Relaxed point defects in SrSiAg2Se4 (I-42m)

Each is one defect in a periodic cell, named by the atoms that it adds and removes. Nearby atoms may have rearranged, and its site needn't be the most stable one. Unless it was free, the lattice is the bulk crystal's, which may come from another functional.

One Se vacancy (Ag12Se23Si6Sr6, charge -2), loosely relaxed in r2SCAN:
47
Lattice="-7.1196 0 7.9289 -7.1196 0 -7.9289 -3.5598 -10.6794 -3.9645" pbc="T T T"
Ag -9.296 -8.829 -9.252
Si -10.784 -10.633 -8.39
Ag -10.288 -7.352 -7.258
Se -12.029 -9.34 -6.828
Se -9.555 -4.891 -6.556
Ag -14.169 -10.554 -5.619
Ag -7.233 -10.652 -5.538
Ag -7.215 -3.71 -5.401
Se -8.445 -8.374 -5.166
Se -12.91 -5.833 -5.234
Se -5.735 -5.805 -5.165
Se -8.74 -1.644 -5.19
Sr -10.696 -10.578 -4.138
Sr -10.844 -3.567 -3.95
Si -14.282 -7.038 -3.888
Sr -3.658 -3.478 -3.905
Si -7.071 -7.136 -3.845
Se -5.819 -1.153 -2.925
Se -5.682 -8.429 -2.573
Se -12.904 -8.337 -2.592
Se -15.626 -5.713 -2.628
Se -8.407 -5.742 -2.605
Ag -7.099 -10.662 -2.42
Ag -14.332 -10.516 -2.29
Ag -6.993 -3.436 -2.324
Ag -10.607 -6.99 -1.483
Se -9.376 -9.31 -1.288
Se -4.914 -4.9 -1.308
Se -9.374 -2.166 -1.308
Se -2.335 -2.204 -1.274
Se -12.047 -4.788 -1.21
Si -10.72 -10.624 0.007
Sr -6.975 -7.132 0.042
Si -3.693 -3.544 0.018
Sr -14.164 -6.951 0.066
Si -10.717 -3.417 0.054
Sr -0.221 -0.12 0.129
Se -5.087 -2.158 1.198
Se -12.049 -9.3 1.302
Se -12.089 -2.089 1.327
Se -9.404 -4.756 1.36
Ag -10.534 -7.133 1.505
Ag -7.122 -3.569 2.44
Se -8.48 -1.254 2.656
Se -8.52 -8.457 2.841
Se -5.837 -1.243 5.314
Ag -7.187 -3.481 5.361

One Se vacancy (Ag12Se23Si6Sr6, charge -1, atomic moments summing to 0.5 μB), relaxed in r2SCAN:
47
Lattice="-7.1196 0 7.9289 -7.1196 0 -7.9289 -3.5598 -10.6794 -3.9645" pbc="T T T"
Ag -9.428 -8.749 -9.333
Si -10.716 -10.555 -8.262
Ag -10.351 -7.313 -7.103
Se -12.038 -9.302 -6.78
Se -9.505 -4.869 -6.565
Ag -14.209 -10.593 -5.57
Ag -7.188 -10.649 -5.531
Ag -7.24 -3.658 -5.397
Se -8.596 -1.451 -5.255
Se -8.425 -8.376 -5.199
Se -12.95 -5.843 -5.175
Se -5.731 -5.762 -5.186
Sr -10.691 -10.592 -4.08
Sr -10.772 -3.51 -3.973
Si -14.32 -7.088 -3.855
Si -7.066 -7.101 -3.881
Sr -3.637 -3.509 -3.93
Se -5.787 -1.151 -2.889
Se -5.692 -8.392 -2.597
Se -15.719 -5.849 -2.57
Se -8.422 -5.728 -2.644
Ag -7.108 -10.625 -2.466
Se -12.996 -8.403 -2.52
Ag -14.337 -3.58 -2.502
Ag -14.4 -10.571 -2.327
Ag -6.973 -3.456 -2.338
Ag -10.608 -7.013 -1.477
Se -9.374 -9.315 -1.306
Se -4.903 -4.903 -1.299
Se -12.027 -4.803 -1.261
Se -9.356 -2.167 -1.32
Se -2.313 -2.221 -1.306
Si -10.713 -10.647 -0.016
Sr -7.01 -7.088 0.028
Si -3.668 -3.539 0.003
Si -10.697 -3.444 0.027
Sr -0.192 -0.092 0.01
Sr -14.145 -6.905 0.097
Se -5.026 -2.166 1.231
Se -12.046 -9.315 1.272
Se -9.376 -4.787 1.322
Se -12.098 -2.137 1.293
Ag -10.562 -7.133 1.519
Ag -7.106 -3.566 2.495
Se -8.48 -1.287 2.643
Se -8.541 -8.489 2.837
Se -5.845 -1.294 5.275

One Ag vacancy (Ag11Se24Si6Sr6, charge -1), loosely relaxed in r2SCAN:
47
Lattice="-7.1196 0 7.9289 -7.1196 0 -7.9289 -3.5598 -10.6794 -3.9645" pbc="T T T"
Se -9.447 -9.254 -9.231
Si -10.695 -10.656 -7.934
Ag -10.631 -7.115 -7.805
Se -11.979 -9.259 -6.659
Se -9.411 -4.949 -6.625
Ag -14.12 -10.62 -5.498
Ag -7.176 -3.626 -5.523
Ag -7.112 -10.644 -5.434
Se -8.487 -8.427 -5.28
Se -12.885 -5.83 -5.322
Se -5.776 -5.824 -5.268
Se -8.452 -1.349 -5.251
Sr -10.686 -10.613 -3.981
Si -7.123 -7.165 -3.973
Si -14.238 -7.057 -3.967
Sr -10.717 -3.63 -3.986
Sr -3.562 -3.628 -3.951
Sr -3.597 -10.599 -3.946
Se -12.902 -8.408 -2.675
Se -15.614 -5.812 -2.654
Se -8.472 -5.787 -2.721
Se -5.801 -1.295 -2.663
Se -5.764 -8.388 -2.628
Ag -14.24 -3.58 -2.482
Ag -7.074 -10.658 -2.43
Ag -14.343 -10.6 -2.365
Ag -6.987 -3.62 -2.416
Ag -10.637 -7.112 -1.518
Se -9.342 -9.38 -1.293
Se -4.825 -5.019 -1.303
Se -12.027 -4.894 -1.267
Se -9.351 -2.246 -1.341
Se -2.269 -2.242 -1.314
Sr -14.235 -7.115 -0.007
Sr -7.146 -7.117 -0.004
Si -3.58 -3.597 -0.018
Si -10.687 -3.529 -0.009
Se -12.034 -9.332 1.255
Se -9.337 -4.841 1.29
Se -12.033 -2.221 1.29
Se -4.898 -2.232 1.268
Ag -10.627 -7.115 1.52
Ag -7.072 -3.566 2.44
Se -8.46 -8.452 2.716
Se -8.471 -1.334 2.675
Si -7.134 -0.011 3.967
Se -5.799 -1.304 5.286

One Sr vacancy (Ag12Se24Si6Sr5, charge -2), relaxed in r2SCAN:
47
Lattice="-7.1196 0 7.9289 -7.1196 0 -7.9289 -3.5598 -10.6794 -3.9645" pbc="T T T"
Se -9.341 -9.337 -9.089
Sr -7.142 -7.175 -7.949
Se -9.348 -4.848 -6.653
Se -12.067 -9.357 -6.619
Ag -10.597 -7.163 -6.46
Ag -6.832 -10.576 -5.456
Ag -7.06 -3.549 -5.528
Se -12.859 -5.752 -5.279
Se -5.816 -5.843 -5.267
Se -8.457 -8.485 -5.203
Se -8.477 -1.421 -5.074
Sr -10.724 -10.677 -3.974
Si -14.214 -7.1 -4.026
Sr -3.59 -3.642 -3.976
Sr -10.714 -3.488 -3.964
Si -7.17 -7.107 -3.921
Si -7.13 -0.017 -3.895
Se -12.888 -8.418 -2.724
Se -15.556 -5.792 -2.711
Se -8.542 -5.722 -2.723
Se -5.855 -8.369 -2.584
Se -5.746 -1.266 -2.582
Ag -7.086 -3.52 -2.485
Ag -14.413 -10.575 -2.429
Ag -14.239 -3.501 -2.38
Ag -3.538 -7.155 -1.573
Ag -10.663 -7.144 -1.479
Ag -10.819 -0.083 -1.482
Se -9.315 -9.396 -1.407
Se -2.284 -2.31 -1.415
Se -4.949 -4.961 -1.275
Se -9.369 -2.256 -1.255
Se -12.036 -4.893 -1.242
Si -10.673 -10.669 -0.091
Si -3.582 -3.576 -0.065
Sr -7.164 -7.104 0.007
Si -10.684 -3.58 0.06
Se -12.063 -9.286 1.069
Se -4.886 -2.196 1.203
Se -9.321 -4.929 1.304
Se -11.981 -2.272 1.365
Ag -3.244 -0.119 1.444
Ag -10.652 -7.176 1.576
Ag -7.062 -3.509 2.477
Se -8.418 -8.43 2.642
Se -8.49 -1.331 2.628
Se -5.755 -1.329 5.102

One Si vacancy (Ag12Se24Si5Sr6, charge -4), relaxed in r2SCAN:
47
Lattice="-7.1196 0 7.9289 -7.1196 0 -7.9289 -3.5598 -10.6794 -3.9645" pbc="T T T"
Ag -10.613 -7.279 -9.399
Se -9.175 -9.321 -9.11
Sr -7.12 -0.016 -7.42
Se -12.163 -9.318 -6.849
Se -9.432 -5.008 -6.569
Ag -10.743 -7.27 -6.447
Ag -14.081 -10.437 -5.471
Ag -7.134 -3.483 -5.445
Se -8.398 -8.503 -5.292
Se -5.848 -5.796 -5.299
Se -12.991 -5.679 -5.32
Se -8.605 -1.436 -5.115
Sr -10.66 -3.388 -4.088
Si -7.13 -7.145 -3.973
Si -14.221 -7.038 -3.979
Sr -3.606 -3.418 -3.841
Se -12.712 -8.32 -2.838
Se -5.639 -1.433 -2.817
Se -8.443 -5.778 -2.694
Se -15.483 -5.684 -2.659
Se -5.852 -8.472 -2.639
Ag -14.08 -3.488 -2.509
Ag -7.086 -3.501 -2.477
Ag -14.267 -10.458 -2.416
Ag -10.57 -7.091 -1.493
Ag -3.668 -0.251 -1.519
Se -9.422 -2.207 -1.35
Se -9.348 -9.4 -1.342
Se -4.818 -5.048 -1.315
Se -11.991 -4.881 -1.271
Se -2.083 -2.36 -1.155
Sr -7.113 -0.007 -0.549
Sr -14.319 -7.298 -0.113
Si -10.686 -10.642 0.018
Si -3.564 -3.666 0.006
Si -10.686 -3.52 0.012
Sr -7.059 -7.29 0.087
Se -5.062 -2.308 1.108
Se -12.063 -9.367 1.304
Se -9.363 -4.858 1.293
Se -11.966 -2.205 1.346
Ag -10.74 -7.104 1.533
Ag -3.42 -0.234 1.5
Ag -7.223 -3.465 2.468
Se -8.512 -1.238 2.691
Se -8.586 -8.351 2.798
Se -5.759 -1.199 5.331

One interstitial Se atom (Ag12Se25Si6Sr6, charge -2), relaxed in r2SCAN:
49
Lattice="-7.1196 0 7.9289 -7.1196 0 -7.9289 -3.5598 -10.6794 -3.9645" pbc="T T T"
Se -9.661 -9.407 -9.161
Se -13.606 -10.664 -7.927
Si -11.245 -10.665 -7.925
Sr -7.19 -7 -7.912
Se -9.299 -4.694 -6.76
Ag -10.436 -6.869 -6.426
Se -11.691 -9.003 -6.111
Se -8.12 -1.651 -5.754
Ag -6.754 -3.73 -5.56
Se -8.372 -8.454 -5.303
Se -5.629 -5.926 -5.318
Ag -13.967 -10.581 -5.221
Se -12.958 -5.759 -5.211
Sr -10.452 -3.069 -4.119
Si -7.063 -7.142 -4.018
Sr -3.676 -3.554 -4.031
Si -14.3 -7.034 -3.898
Se -8.477 -5.794 -2.857
Se -6.083 -1.261 -2.758
Se -5.748 -8.435 -2.728
Ag -14.092 -3.59 -2.569
Ag -7.074 -3.626 -2.589
Se -13.003 -8.281 -2.5
Ag -14.236 -10.539 -2.331
Ag -3.716 -0.069 -1.659
Ag -10.58 -7.009 -1.522
Se -2.381 -2.252 -1.517
Ag -3.48 -7.063 -1.436
Se -9.433 -9.318 -1.346
Se -4.999 -4.965 -1.306
Se -11.959 -4.817 -1.255
Se -9.212 -2.279 -1.231
Si -3.647 -3.55 -0.148
Si -10.71 -10.655 -0.001
Si -10.59 -3.526 0.042
Sr -7.052 -0.079 0.059
Sr -6.884 -7.584 0.178
Se -4.976 -2.23 1.148
Se -12.082 -9.326 1.221
Se -11.896 -2.108 1.232
Ag -3.369 -0.132 1.275
Ag -10.466 -7.246 1.403
Se -9.337 -4.891 1.36
Ag -7.117 -3.533 2.418
Se -8.474 -1.317 2.685
Se -8.475 -8.482 2.82
Sr -10.675 -10.555 3.888
Se -8.538 -5.671 5.247
Se -5.852 -1.271 5.321

One interstitial Se atom (Ag12Se25Si6Sr6, charge -1, atomic moments summing to 0.8 μB), relaxed in r2SCAN:
49
Lattice="-7.1196 0 7.9289 -7.1196 0 -7.9289 -3.5598 -10.6794 -3.9645" pbc="T T T"
Se -9.635 -9.372 -9.155
Se -13.514 -10.652 -7.93
Si -11.177 -10.664 -7.927
Sr -7.176 -6.995 -7.931
Se -9.282 -4.726 -6.758
Ag -10.518 -6.864 -6.364
Se -11.693 -9.053 -6.09
Se -8.136 -1.59 -5.778
Ag -6.797 -3.688 -5.581
Se -8.408 -8.44 -5.343
Se -5.65 -5.892 -5.333
Ag -14.016 -10.591 -5.246
Se -12.923 -5.739 -5.201
Si -7.077 -7.135 -4.053
Sr -10.466 -3.132 -4.075
Sr -3.63 -3.594 -4.019
Si -14.263 -7.041 -3.896
Se -5.767 -8.436 -2.765
Se -8.469 -5.804 -2.841
Se -6.056 -1.291 -2.773
Ag -14.117 -3.568 -2.555
Ag -7.115 -3.621 -2.605
Se -12.987 -8.318 -2.51
Ag -14.292 -10.549 -2.32
Ag -3.717 -0.049 -1.671
Ag -10.597 -7.037 -1.514
Se -2.373 -2.235 -1.504
Ag -3.511 -7.05 -1.419
Se -9.405 -9.331 -1.346
Se -4.992 -4.949 -1.304
Se -11.94 -4.815 -1.288
Se -9.223 -2.256 -1.199
Si -3.623 -3.547 -0.135
Si -10.699 -10.656 -0.001
Si -10.584 -3.556 0.044
Sr -6.902 -7.515 0.131
Sr -7.046 -0.123 0.083
Se -12.081 -9.327 1.219
Se -4.959 -2.249 1.176
Se -9.308 -4.927 1.337
Se -11.906 -2.159 1.267
Ag -3.423 -0.112 1.299
Ag -10.513 -7.24 1.419
Ag -7.137 -3.534 2.43
Se -8.482 -1.315 2.695
Se -8.449 -8.455 2.791
Sr -10.662 -10.509 3.864
Se -8.514 -5.686 5.246
Se -5.825 -1.266 5.316

One interstitial Ag atom (Ag13Se24Si6Sr6, charge +1), loosely relaxed in r2SCAN:
49
Lattice="-7.1196 0 7.9289 -7.1196 0 -7.9289 -3.5598 -10.6794 -3.9645" pbc="T T T"
Se -9.34 -9.343 -9.234
Si -10.674 -10.666 -7.952
Se -12.061 -9.334 -6.701
Se -9.278 -4.837 -6.682
Ag -10.62 -7.098 -6.416
Ag -7.076 -10.663 -5.75
Ag -7.061 -3.539 -5.572
Se -8.467 -8.463 -5.28
Se -12.832 -5.79 -5.267
Se -5.77 -5.808 -5.293
Se -8.484 -1.314 -5.266
Ag -14.17 -10.662 -5.149
Si -7.128 -7.106 -4.01
Sr -10.664 -3.67 -3.983
Si -14.169 -7.1 -3.949
Se -12.821 -8.417 -2.659
Se -5.792 -8.394 -2.688
Se -15.533 -5.77 -2.701
Se -8.481 -5.763 -2.742
Se -5.791 -1.296 -2.686
Ag -7.061 -3.575 -2.507
Ag -14.171 -3.529 -2.417
Ag -14.191 -10.638 -2.212
Ag -3.501 -7.093 -1.565
Ag -10.615 -7.09 -1.506
Se -2.172 -2.212 -1.355
Se -9.277 -9.359 -1.32
Se -12.008 -4.878 -1.25
Se -4.857 -4.879 -1.334
Se -9.327 -2.24 -1.297
Ag -7.117 -10.601 -0.053
Si -3.505 -3.544 -0.055
Si -10.64 -10.663 -0.015
Sr -14.224 -7.076 -0.018
Sr -7.105 -6.933 -0.02
Si -10.668 -3.535 0.013
Sr -7.114 -0.019 -0.014
Ag -3.458 -0.018 1.102
Se -4.87 -2.222 1.213
Se -11.956 -9.322 1.262
Se -9.308 -4.834 1.315
Se -12.009 -2.185 1.287
Ag -10.636 -7.072 1.545
Ag -7.048 -3.561 2.448
Se -8.393 -8.428 2.699
Se -8.41 -1.336 2.689
Sr -10.637 -10.625 3.945
Sr -10.659 -3.558 3.947
Se -5.684 -1.274 5.237

One interstitial Sr atom (Ag12Se24Si6Sr7, charge +2), relaxed in r2SCAN:
49
Lattice="-7.1196 0 7.9289 -7.1196 0 -7.9289 -3.5598 -10.6794 -3.9645" pbc="T T T"
Se -9.333 -9.299 -9.154
Sr -7.151 -7.157 -7.884
Se -9.251 -4.917 -6.654
Se -11.871 -9.414 -6.521
Ag -10.687 -7.08 -6.391
Ag -7.137 -10.63 -5.899
Ag -7.031 -3.73 -5.474
Se -12.948 -5.831 -5.267
Se -8.501 -8.475 -5.153
Se -8.309 -1.386 -5.244
Se -5.723 -5.962 -5.114
Ag -13.728 -10.488 -4.533
Sr -17.627 -10.593 -3.981
Si -14.289 -7.198 -4.015
Sr -10.732 -4.027 -3.954
Sr -3.601 -3.616 -3.973
Sr -10.702 -0.051 -3.867
Si -7.012 -0.037 -3.922
Si -7.128 -7.225 -3.849
Se -12.952 -8.525 -2.73
Se -8.507 -5.817 -2.677
Se -5.714 -1.422 -2.678
Se -5.918 -8.55 -2.407
Ag -14.353 -3.704 -2.449
Ag -7.192 -3.576 -2.432
Ag -10.715 -7.139 -1.486
Ag -3.682 -7.11 -1.505
Se -9.567 -2.22 -1.485
Se -9.467 -9.403 -1.3
Se -12.149 -4.987 -1.251
Se -4.902 -4.826 -1.213
Se -2.228 -2.202 -1.213
Si -10.808 -3.55 -0.072
Sr -7.193 -6.71 0.002
Sr -6.898 -0.144 0.048
Si -3.523 -3.555 0.091
Ag -3.039 -0.306 0.785
Se -9.396 -4.78 1.243
Se -12.158 -2.266 1.213
Se -12.063 -9.311 1.296
Ag -10.598 -7.095 1.531
Se -4.783 -2.231 1.504
Ag -10.801 -0.141 2.133
Se -8.359 -8.564 2.482
Ag -7.123 -3.573 2.477
Se -8.537 -1.383 2.66
Si -7.263 -0.029 3.973
Se -8.588 -5.914 5.152
Se -5.979 -1.398 5.278

One interstitial Si atom (Ag12Se24Si7Sr6, charge +2), loosely relaxed in r2SCAN:
49
Lattice="-7.1196 0 7.9289 -7.1196 0 -7.9289 -3.5598 -10.6794 -3.9645" pbc="T T T"
Se -9.31 -9.403 -9.171
Sr -7.175 -7.161 -7.946
Se -9.235 -4.9 -6.749
Se -11.895 -9.366 -6.596
Ag -10.589 -7.106 -6.497
Ag -7.088 -10.672 -5.732
Ag -7.015 -3.675 -5.561
Se -12.95 -5.865 -5.352
Se -8.307 -1.407 -5.251
Se -8.438 -8.481 -5.249
Se -5.717 -5.897 -5.211
Ag -13.741 -10.319 -4.621
Sr -10.664 -3.912 -4.155
Si -14.274 -7.18 -4.046
Sr -3.667 -10.595 -3.903
Si -7.083 -7.218 -3.938
Si -7.039 -0.076 -3.902
Si -10.941 -0.449 -2.954
Se -12.911 -8.516 -2.753
Se -8.485 -5.843 -2.731
Se -5.848 -8.575 -2.59
Ag -7.02 -3.714 -2.563
Se -5.748 -1.45 -2.637
Ag -14.453 -3.749 -2.374
Ag -3.67 -7.235 -1.568
Ag -10.727 -7.097 -1.628
Se -9.657 -2.14 -1.589
Se -12.162 -4.923 -1.408
Se -9.38 -9.331 -1.303
Se -4.837 -4.911 -1.297
Se -2.188 -2.198 -1.327
Sr -7.11 -7.058 -0.076
Si -10.862 -3.555 -0.134
Si -10.764 -10.608 -0.026
Si -3.503 -3.547 -0.042
Sr -6.81 -0.019 0.001
Se -9.327 -4.743 1.061
Se -12.115 -2.216 1.177
Se -12.045 -9.266 1.252
Se -4.834 -2.271 1.303
Ag -10.629 -6.998 1.418
Ag -10.686 -0.13 2.088
Ag -7.056 -3.582 2.409
Se -8.467 -8.539 2.547
Ag -3.526 -0.155 2.472
Se -8.42 -1.365 2.655
Sr -10.683 -3.622 3.898
Se -8.599 -5.973 5.129
Se -5.988 -1.359 5.333

One interstitial Si atom (Ag12Se24Si7Sr6, charge +1, atomic moments summing to 0.6 μB), loosely relaxed in r2SCAN:
49
Lattice="-7.1196 0 7.9289 -7.1196 0 -7.9289 -3.5598 -10.6794 -3.9645" pbc="T T T"
Se -9.204 -9.35 -9.175
Sr -7.158 -7.138 -7.907
Se -11.828 -9.297 -6.669
Se -9.255 -4.856 -6.714
Ag -10.541 -7.07 -6.509
Ag -7.004 -3.643 -5.551
Se -8.186 -1.328 -5.368
Se -12.984 -5.856 -5.344
Se -8.415 -8.491 -5.239
Se -5.744 -5.867 -5.161
Ag -13.758 -10.005 -4.833
Sr -10.749 -3.946 -4.141
Si -14.368 -7.086 -4.014
Si -6.968 -0.031 -3.962
Sr -3.594 -10.457 -3.92
Si -7.078 -7.246 -3.897
Se -12.954 -8.46 -2.789
Si -10.904 -0.695 -2.77
Se -15.708 -5.88 -2.653
Se -8.476 -5.883 -2.708
Se -5.742 -1.426 -2.657
Se -5.873 -8.625 -2.559
Ag -6.993 -3.724 -2.575
Ag -14.366 -3.698 -2.504
Se -9.556 -2.407 -1.686
Ag -3.523 -0.016 -1.732
Ag -3.734 -7.278 -1.577
Ag -10.684 -7.162 -1.587
Se -9.338 -9.4 -1.293
Se -12.155 -5.008 -1.341
Se -4.865 -4.925 -1.276
Se -2.2 -2.215 -1.322
Si -10.794 -3.623 -0.147
Si -10.752 -10.637 -0.02
Sr -7.15 -7.14 -0.031
Si -3.53 -3.54 -0.05
Sr -6.876 -0.005 -0.019
Se -9.292 -4.793 1.079
Se -12.068 -2.254 1.113
Se -12.071 -9.287 1.214
Se -4.876 -2.261 1.268
Ag -10.756 -6.96 1.453
Ag -10.679 -0.125 1.799
Ag -7.064 -3.564 2.343
Se -8.664 -8.299 2.598
Se -8.439 -1.357 2.652
Ag -3.556 -0.402 2.712
Sr -10.66 -3.609 3.911
Se -6.066 -1.363 5.456

Se in place of one Sr atom (Ag12Se25Si6Sr5, charge -2), loosely relaxed in r2SCAN:
48
Lattice="-7.1196 0 7.9289 -7.1196 0 -7.9289 -3.5598 -10.6794 -3.9645" pbc="T T T"
Se -9.333 -9.32 -9.08
Sr -7.2 -7.123 -7.89
Si -10.653 -10.676 -7.835
Se -9.302 -4.848 -6.676
Se -12.062 -9.393 -6.585
Ag -10.669 -7.127 -6.375
Ag -7.018 -3.618 -5.453
Se -8.517 -8.388 -5.178
Se -5.78 -5.902 -5.197
Se -12.824 -5.763 -5.179
Se -8.396 -1.465 -5.01
Se -4.879 -9.468 -4.64
Si -14.216 -7.143 -3.971
Sr -3.625 -3.698 -3.966
Sr -10.639 -3.515 -3.946
Si -7.173 -7.123 -3.835
Se -12.906 -8.478 -2.666
Se -15.56 -5.839 -2.686
Se -8.562 -5.706 -2.686
Ag -14.503 -10.596 -2.595
Se -5.726 -1.307 -2.588
Ag -7.041 -3.58 -2.433
Ag -14.119 -3.588 -2.349
Se -6.01 -8.271 -2.241
Se -9.229 -9.475 -1.469
Ag -10.605 -7.23 -1.468
Ag -3.533 -7.149 -1.509
Se -2.234 -2.42 -1.544
Ag -10.753 -0.091 -1.529
Ag -3.577 -0.035 -1.521
Se -11.994 -4.961 -1.203
Se -4.958 -4.972 -1.191
Se -9.34 -2.289 -1.244
Si -3.514 -3.575 -0.102
Sr -7.129 -0.019 -0.012
Si -10.665 -3.595 0.074
Sr -7.219 -6.948 0.177
Se -11.966 -9.345 0.861
Se -4.723 -2.15 1.211
Ag -2.833 -0.224 1.167
Se -11.996 -2.286 1.342
Se -9.327 -4.904 1.387
Ag -10.589 -7.205 1.506
Ag -6.88 -3.48 2.481
Se -8.448 -1.424 2.571
Se -8.395 -8.468 2.663
Si -6.973 -0.145 3.742
Se -5.702 -1.371 5.132

Ag in place of one Se atom (Ag13Se23Si6Sr6, charge +1), loosely relaxed in r2SCAN:
48
Lattice="-7.1196 0 7.9289 -7.1196 0 -7.9289 -3.5598 -10.6794 -3.9645" pbc="T T T"
Ag -8.817 -9.273 -9.454
Si -10.52 -10.491 -8.196
Sr -7.065 -6.698 -7.756
Se -11.924 -9.278 -6.777
Se -9.399 -4.836 -6.567
Ag -10.642 -7.094 -6.457
Ag -14.133 -10.627 -5.621
Ag -7.108 -10.653 -5.533
Ag -7.169 -3.546 -5.414
Se -8.403 -1.244 -5.328
Se -8.353 -8.362 -5.245
Se -5.676 -5.707 -5.171
Se -12.937 -5.962 -5.059
Sr -10.67 -3.469 -3.968
Sr -3.595 -3.492 -3.988
Si -14.446 -7.185 -3.852
Si -7.029 -7.051 -3.922
Se -5.667 -1.2 -2.878
Se -5.697 -8.438 -2.669
Se -8.36 -5.715 -2.642
Ag -7.117 -10.654 -2.443
Ag -14.259 -3.552 -2.437
Ag -7.044 -3.397 -2.401
Se -13.411 -8.51 -2.285
Ag -3.609 -7.153 -1.582
Ag -10.517 -7.015 -1.491
Se -9.412 -9.325 -1.436
Se -12.002 -4.901 -1.374
Se -2.24 -2.257 -1.324
Se -9.331 -2.207 -1.332
Se -4.971 -4.828 -1.239
Sr -6.985 -0.08 -0.151
Si -10.684 -10.672 -0.096
Sr -7.078 -7.115 0.041
Si -10.68 -3.57 -0.046
Si -3.592 -3.534 0.002
Se -12.068 -9.367 1.158
Se -12.123 -2.269 1.155
Se -9.358 -4.876 1.278
Se -4.909 -2.207 1.297
Ag -10.464 -0.328 1.359
Ag -10.691 -7.149 1.487
Ag -7.017 -3.708 2.467
Se -8.355 -1.451 2.592
Se -8.534 -8.532 2.697
Se -5.76 -1.288 5.162
Se -8.671 -5.806 5.305
Sr -7.228 -0.088 7.758

Ag in place of one Se atom (Ag13Se23Si6Sr6, charge -1), loosely relaxed in r2SCAN:
48
Lattice="-7.1196 0 7.9289 -7.1196 0 -7.9289 -3.5598 -10.6794 -3.9645" pbc="T T T"
Ag -9.255 -9.05 -9.227
Sr -7.159 -6.775 -7.857
Ag -10.172 -7.58 -7.003
Se -12.032 -9.495 -6.747
Se -9.542 -4.911 -6.491
Ag -14.193 -10.561 -5.52
Ag -7.204 -3.78 -5.472
Se -8.362 -8.492 -5.169
Se -12.8 -6.004 -5.213
Se -5.685 -5.84 -5.16
Se -8.612 -1.627 -5.248
Si -7.149 -0.074 -4.293
Si -7.025 -7.174 -3.866
Si -14.309 -7.061 -3.893
Sr -10.782 -3.561 -3.935
Sr -3.662 -3.488 -3.922
Se -5.77 -1.301 -2.832
Se -5.617 -8.463 -2.598
Se -8.371 -5.859 -2.576
Ag -7.243 -3.47 -2.471
Ag -14.092 -3.412 -2.53
Ag -7.059 -10.663 -2.416
Se -13.177 -8.398 -2.413
Ag -3.382 -6.711 -1.6
Ag -3.585 -0.091 -1.562
Ag -10.707 -7.108 -1.504
Se -9.379 -9.322 -1.366
Se -2.25 -2.306 -1.252
Se -9.399 -2.192 -1.285
Se -12.003 -4.872 -1.239
Se -5.08 -4.761 -1.212
Si -10.711 -10.636 -0.055
Sr -7.08 -0.045 -0.131
Sr -0.154 -0.14 0.048
Sr -6.897 -7.232 0.065
Si -3.649 -3.551 0.079
Si -10.676 -3.521 0.054
Se -12.07 -9.352 1.236
Se -12.101 -2.208 1.283
Se -4.991 -2.172 1.311
Se -9.364 -4.828 1.368
Ag -10.589 -7.166 1.483
Ag -10.725 -0.041 1.616
Ag -7.028 -3.724 2.412
Se -8.421 -1.356 2.63
Se -8.56 -8.449 2.854
Se -8.452 -5.49 5.128
Se -5.749 -1.184 5.243

Ag in place of one Se atom (Ag13Se23Si6Sr6, charge -3), loosely relaxed in r2SCAN:
48
Lattice="-7.1196 0 7.9289 -7.1196 0 -7.9289 -3.5598 -10.6794 -3.9645" pbc="T T T"
Ag -9.446 -9.066 -9.183
Si -10.91 -10.631 -8.11
Sr -7.079 -0.129 -7.685
Ag -10.235 -7.634 -6.938
Se -12.264 -9.547 -6.513
Se -9.454 -4.851 -6.512
Ag -7.086 -3.666 -5.634
Se -12.816 -5.714 -5.35
Ag -14.343 -10.665 -5.241
Se -8.402 -8.539 -5.158
Se -5.756 -5.894 -5.248
Se -8.676 -1.645 -5.092
Si -14.116 -7.056 -4.06
Si -7.009 -7.23 -3.905
Sr -10.824 -3.591 -3.947
Sr -3.615 -3.493 -3.922
Se -12.646 -8.275 -2.822
Se -15.452 -5.666 -2.795
Se -5.893 -1.241 -2.763
Se -5.576 -8.474 -2.612
Se -8.294 -5.87 -2.59
Ag -7.323 -3.434 -2.647
Ag -14.149 -3.478 -2.516
Ag -14.527 -10.344 -2.342
Ag -10.506 -7.08 -1.609
Ag -3.367 -6.631 -1.458
Ag -3.681 -0.16 -1.535
Se -9.352 -9.422 -1.326
Se -12.033 -4.944 -1.253
Se -5.027 -4.641 -1.277
Se -9.467 -2.313 -1.25
Se -2.198 -2.261 -1.221
Sr -14.195 -7.222 -0.131
Sr -7.234 -0.018 -0.072
Sr -6.778 -7.173 0.037
Si -10.734 -3.644 0.088
Si -3.601 -3.51 0.102
Se -12.021 -9.401 1.305
Se -9.342 -4.926 1.337
Se -4.989 -2.118 1.27
Ag -10.666 -7.184 1.432
Se -12.029 -2.316 1.386
Ag -3.407 -0.002 1.601
Ag -7.172 -3.523 2.42
Se -8.447 -8.318 2.643
Se -8.569 -1.287 2.677
Si -7.153 -0.015 3.946
Se -5.775 -1.255 5.295
